Relaxed point defects in K2ThI6 (P-31m)

Each is one defect in a periodic cell, named by the atoms that it adds and removes. Nearby atoms may have rearranged, and its site needn't be the most stable one. Unless it was free, the lattice is the bulk crystal's, which may come from another functional.

Te in place of one I atom (I35K12TeTh6, charge -1), loosely relaxed in r2SCAN+rVV10:
54
Lattice="-12.6202 -7.2863 0 0 -14.5725 0 -8.4135 0 14.073" pbc="T T T"
K -12.617 -17.05 0.009
Th -8.42 -14.573 0.002
K -12.612 -12.094 0.024
K -8.485 -9.649 0.032
K -8.492 -4.933 0.043
Th -12.46 -7.291 0.13
I -9.663 -16.718 1.817
I -5.921 -14.575 1.803
I -9.653 -12.429 1.821
I -1.292 -12.373 1.835
I -5.44 -9.461 1.776
Te -10.127 -7.296 1.825
I -1.696 -7.288 1.793
I -5.437 -5.109 1.777
I -1.304 -2.201 1.836
I -15.584 -16.739 5.226
I -7.163 -16.729 5.23
I -10.911 -14.572 5.23
I -15.576 -12.406 5.228
I -7.159 -12.415 5.23
I -11.386 -9.445 5.228
I -15.124 -7.287 5.233
I -6.691 -7.282 5.217
I -11.376 -5.137 5.228
K -16.825 -19.434 7.04
K -12.621 -17.014 7.022
Th -8.419 -14.572 7.043
K -12.62 -12.136 7.033
K -8.425 -9.709 7.007
Th -12.617 -7.288 7.016
Th -4.21 -7.286 7.028
K -8.423 -4.861 7.016
K -4.207 -2.425 7.038
I -9.673 -16.734 8.83
I -14.33 -14.578 8.832
I -5.927 -14.573 8.841
I -9.668 -12.408 8.83
I -13.873 -9.446 8.838
I -5.464 -9.446 8.835
I -10.125 -7.287 8.835
I -13.869 -5.127 8.837
I -5.459 -5.126 8.837
I -19.812 -19.661 12.228
I -19.812 -9.491 12.227
I -15.088 -7.284 12.244
I -15.61 -16.76 12.288
I -19.341 -14.567 12.279
I -10.869 -14.575 12.3
I -15.591 -12.394 12.288
I -11.362 -9.441 12.252
I -11.35 -5.131 12.255
K -12.584 -16.97 14.034
K -12.575 -12.177 14.045
Th -12.618 -7.285 14.063

Te in place of one I atom (I35K12TeTh6, atomic moments summing to 0.5 μB), relaxed in r2SCAN+rVV10:
54
Lattice="-12.6202 -7.2863 0 0 -14.5725 0 -8.4135 0 14.073" pbc="T T T"
K -12.617 -17.019 -0.001
Th -8.421 -14.573 0.002
Th -0.064 -14.577 0.032
K -12.614 -12.127 0.015
K -8.401 -9.754 0.067
K -8.404 -4.826 0.083
I -9.674 -16.711 1.825
I -5.92 -14.575 1.799
I -9.665 -12.435 1.827
I -1.305 -12.396 1.824
I -5.424 -9.448 1.814
I -1.7 -7.291 1.797
I -5.417 -5.12 1.814
I -1.317 -2.176 1.826
Te -10.163 -7.298 1.857
I -15.581 -16.741 5.226
I -7.165 -16.727 5.226
I -10.901 -14.571 5.231
I -15.574 -12.405 5.229
I -7.159 -12.418 5.228
I -11.347 -9.419 5.163
I -15.117 -7.285 5.227
I -6.694 -7.283 5.219
I -11.341 -5.155 5.168
K -12.607 -17.01 6.999
Th -8.41 -14.573 7.042
K -12.606 -12.139 7.01
K -4.209 -12.144 7.041
K -8.408 -9.714 7.014
Th -12.613 -7.286 7.006
Th -4.202 -7.287 7.03
K -8.406 -4.857 7.024
K -4.211 -2.429 7.036
I -9.663 -16.738 8.842
I -14.316 -14.578 8.821
I -5.923 -14.575 8.848
I -9.654 -12.404 8.841
I -13.847 -9.448 8.812
I -5.46 -9.443 8.837
I -10.13 -7.29 8.821
I -13.844 -5.124 8.812
I -5.452 -5.129 8.838
I -10.955 -14.571 12.24
I -19.75 -19.735 12.318
I -15.609 -16.743 12.265
I -19.332 -14.568 12.275
I -15.593 -12.412 12.265
I -19.759 -9.42 12.312
I -11.372 -9.443 12.254
I -15.145 -7.285 12.311
I -11.362 -5.131 12.258
K -12.642 -17.004 14.039
K -12.636 -12.142 14.052
Th -12.611 -7.286 14.071
